Relaxed surfaces of RuTi2Pd2 (I4/mmm)

Miller indices refer to the conventional cell with roughly a = 3.1 Å, c = 15.4 Å. A slab's termination, or an adsorbate's site, needn't be the most stable one. Unless it was free, the lattice is the bulk crystal's, which may come from another functional.

A (001) slab (4 Pd, 2 Ru and 4 Ti atoms), relaxed in r2SCAN:
10
Lattice="3.1472 0 0 0 3.1472 0 0 0 28.0198" pbc="T T F"
Pd 0 0 7.313
Ti 1.574 1.574 8.756
Ru 0 0 10.241
Ti 1.574 1.574 11.797
Pd 0 0 13.153
Pd 1.574 1.574 14.866
Ti 0 0 16.223
Ru 1.574 1.574 17.779
Ti 0 0 19.264
Pd 1.574 1.574 20.707

A (110) slab (12 Pd, 6 Ru and 12 Ti atoms), relaxed in r2SCAN:
30
Lattice="4.4508 0 0 -2.2254 7.5265 0 0 0 25.8271" pbc="T T F"
Ti 2.225 1.433 7.351
Pd 0 2.878 7.385
Pd 2.225 4.648 7.385
Ti 0 6.094 7.351
Ru 0 0 7.601
Pd 2.225 2.87 9.526
Pd 0 4.657 9.526
Ru 2.225 0 9.609
Ti 0 1.525 9.562
Ti 2.225 6.002 9.562
Ru 0 0 11.825
Ti 2.225 1.541 11.803
Pd 0 2.908 11.792
Pd 2.225 4.618 11.792
Ti 0 5.986 11.803
Ru 2.225 0 14.002
Ti 0 1.541 14.024
Pd 2.225 2.908 14.035
Pd 0 4.618 14.035
Ti 2.225 5.986 14.024
Ru 0 0 16.218
Ti 2.225 1.525 16.265
Pd 0 2.87 16.301
Pd 2.225 4.657 16.301
Ti 0 6.002 16.265
Ru 2.225 0 18.226
Pd 2.225 2.878 18.442
Pd 0 4.648 18.442
Ti 0 1.433 18.476
Ti 2.225 6.094 18.476

A (105) slab (12 Pd, 6 Ru and 12 Ti atoms), relaxed in r2SCAN:
30
Lattice="3.1472 0 0 -1.5736 10.8883 0 0 0 25.7423" pbc="T T F"
Pd 0 1.888 7.346
Ti 0 10.684 7.362
Pd 1.574 4.348 7.5
Ti 0 6.597 7.487
Ru 1.574 8.56 7.686
Pd 1.574 10.767 9.462
Pd 1.574 2.186 9.646
Ti 0 4.237 9.566
Ru 1.574 6.333 9.659
Ti 0 8.646 9.689
Ti 0 1.9 11.726
Pd 1.574 8.348 11.734
Ru 1.574 4.072 11.801
Pd 0 10.699 11.808
Ti 0 6.27 11.851
Ru 1.574 1.785 13.941
Pd 1.574 6.046 13.934
Ti 1.574 10.475 13.892
Ti 0 3.957 14.016
Pd 0 8.397 14.009
Pd 1.574 3.671 16.096
Ti 1.574 8.1 16.053
Ru 0 10.412 16.083
Ti 0 1.62 16.176
Pd 0 5.978 16.28
Ru 0 8.185 18.056
Pd 1.574 1.509 18.242
Ti 1.574 10.148 18.255
Pd 0 3.969 18.396
Ti 1.574 6.061 18.38

A (107) slab (12 Pd, 6 Ru and 12 Ti atoms), relaxed in r2SCAN:
30
Lattice="3.1472 0 0 -1.5736 13.3411 0 0 0 24.8099" pbc="T T F"
Pd 0 6.878 7.457
Ti 1.574 9.071 7.766
Ti 1.574 13.118 8.214
Ru 0 10.958 8.252
Pd 1.574 1.846 8.478
Pd 0 4.258 9.007
Ti 1.574 6.401 9.47
Ru 0 8.459 9.874
Ti 1.574 10.74 10.246
Pd 0 12.894 10.289
Pd 0 1.811 10.788
Ti 1.574 3.821 11.061
Ru 0 5.89 11.564
Ti 1.574 8.055 12.027
Pd 0 10.107 12.26
Pd 1.574 12.423 12.55
Ti 1.574 1.134 12.783
Ru 0 3.299 13.246
Ti 1.574 5.368 13.749
Pd 0 7.378 14.022
Pd 1.574 9.637 14.521
Ti 0 11.79 14.564
Ru 0 0.73 14.936
Ti 1.574 2.788 15.34
Pd 0 4.931 15.803
Pd 1.574 7.343 16.332
Ti 0 9.412 16.596
Ru 1.574 11.572 16.558
Ti 1.574 0.118 17.044
Pd 0 2.311 17.353
